Relaxed point defects in TaCoB (Pnma)

Each is one defect in a periodic cell, named by the atoms that it adds and removes. Nearby atoms may have rearranged, and its site needn't be the most stable one. Unless it was free, the lattice is the bulk crystal's, which may come from another functional.

One interstitial H atom (B16Co16HTa16, net moment 1.5 μB), relaxed in r2SCAN with the lattice free:
49
Lattice="0 -13.3095 0 5.7853 19.9643 -0.0038 -0.0044 -19.9643 6.7271" pbc="T T T"
Co 0.834 -9.153 0.389
Co 0.832 -5.814 0.391
Co 0.827 -2.499 0.414
Co 0.832 0.817 0.391
B 4.474 10.811 0.738
B 4.46 0.832 0.793
B 4.467 4.156 0.801
B 4.46 7.48 0.793
Ta 2.754 -4.161 1.222
Ta 2.754 -0.837 1.222
Ta 2.75 2.486 1.221
Ta 2.75 5.826 1.221
Ta 5.643 2.491 2.126
Ta 5.643 5.821 2.126
Ta 5.656 9.107 2.109
Ta 5.656 12.514 2.109
B 1.613 -9.153 2.542
B 1.572 -2.499 2.549
B 1.577 -12.486 2.552
B 1.577 -5.821 2.552
Co 3.729 -9.153 2.948
H 5.264 -2.499 2.856
Co 3.718 -5.825 2.952
Co 3.675 -2.499 2.96
Co 3.718 0.828 2.952
Co 2.056 -14.142 3.767
Co 2.063 -10.814 3.758
Co 2.063 -7.493 3.758
Co 2.056 -4.165 3.767
B 4.206 -10.818 4.158
B 4.206 -7.488 4.158
B 4.189 -4.182 4.188
B 4.189 -0.815 4.188
Ta 0.138 -25.784 4.58
Ta 0.14 -22.463 4.61
Ta 0.138 -19.142 4.58
Ta 0.135 -15.808 4.589
Ta 3.027 -19.145 5.493
Ta 3.024 -15.808 5.493
Ta 3.027 -12.471 5.493
Ta 3.025 -9.153 5.483
B 1.317 -24.121 5.911
B 1.317 -20.805 5.911
B 1.311 -17.475 5.912
B 1.311 -14.141 5.912
Co 4.948 -14.147 6.313
Co 4.956 -10.828 6.302
Co 4.956 -7.478 6.302
Co 4.948 -4.159 6.313
